Relaxed crystal structures

PtO2 (P42/mnm), no spin, relaxed in r2SCAN:
{"group": "P4_2/mnm", "cell": {"a": 4.537, "c": 3.174}, "sites": [["Pt", "2a", 0, 0, 0], ["O", "4f", 0.3091, 0.3091, 0]]}

CoPtO4 (P21/c), relaxed in r2SCAN:
{"group": "P2_1/c", "cell": {"a": 4.741, "b": 4.746, "c": 4.73, "beta": 89.64}, "sites": [["Co", "2a", 0, 0, 0], ["Pt", "2d", 0.5, 0, 0.5], ["O", "4e", 0.3395, 0.3569, 0.3602], ["O", "4e", 0.1406, 0.6551, 0.8412]]}

Co2PtO5 (C2/c), relaxed in r2SCAN:
{"group": "C2/c", "cell": {"a": 9.405, "b": 5.032, "c": 6.952, "beta": 110.89}, "sites": [["Pt", "4a", 0, 0, 0], ["Co", "8f", 0.3757, 0.0058, 0.7884], ["O", "8f", 0.0836, 0.3509, 0.4448], ["O", "8f", 0.3025, 0.3261, 0.8477], ["O", "4e", 0, 0.795, 0.25]]}
